Relaxed surfaces of Pd4Si (Cmmm)

Miller indices refer to the conventional cell with roughly a = 4.0 Å, b = 9.9 Å, c = 3.9 Å. A slab's termination, or an adsorbate's site, needn't be the most stable one. Unless it was free, the lattice is the bulk crystal's, which may come from another functional.

A (010) slab (24 Pd and 6 Si atoms), relaxed in r2SCAN:
30
Lattice="5.5564 0 0 0.1634 5.5539 0 0 0 26.9516" pbc="T T F"
Pd 3.796 0.988 7.257
Pd 1.046 1.783 7.279
Pd 4.673 3.771 7.279
Pd 1.924 4.566 7.257
Si 0 0 8.531
Si 2.86 2.777 8.531
Pd 1.514 1.302 9.96
Pd 4.29 1.468 9.982
Pd 1.43 4.086 9.982
Pd 4.206 4.252 9.96
Pd 2.778 0 12.049
Pd 0.082 2.777 12.042
Pd 0 0 12.073
Pd 2.86 2.777 12.073
Si 1.428 1.391 13.476
Si 4.292 4.163 13.476
Pd 0 0 14.879
Pd 2.778 0 14.903
Pd 0.082 2.777 14.91
Pd 2.86 2.777 14.879
Pd 1.514 1.302 16.992
Pd 4.29 1.468 16.97
Pd 1.43 4.086 16.97
Pd 4.206 4.252 16.992
Si 0 0 18.421
Si 2.86 2.777 18.421
Pd 3.796 0.988 19.695
Pd 1.046 1.783 19.673
Pd 4.673 3.771 19.673
Pd 1.924 4.566 19.695
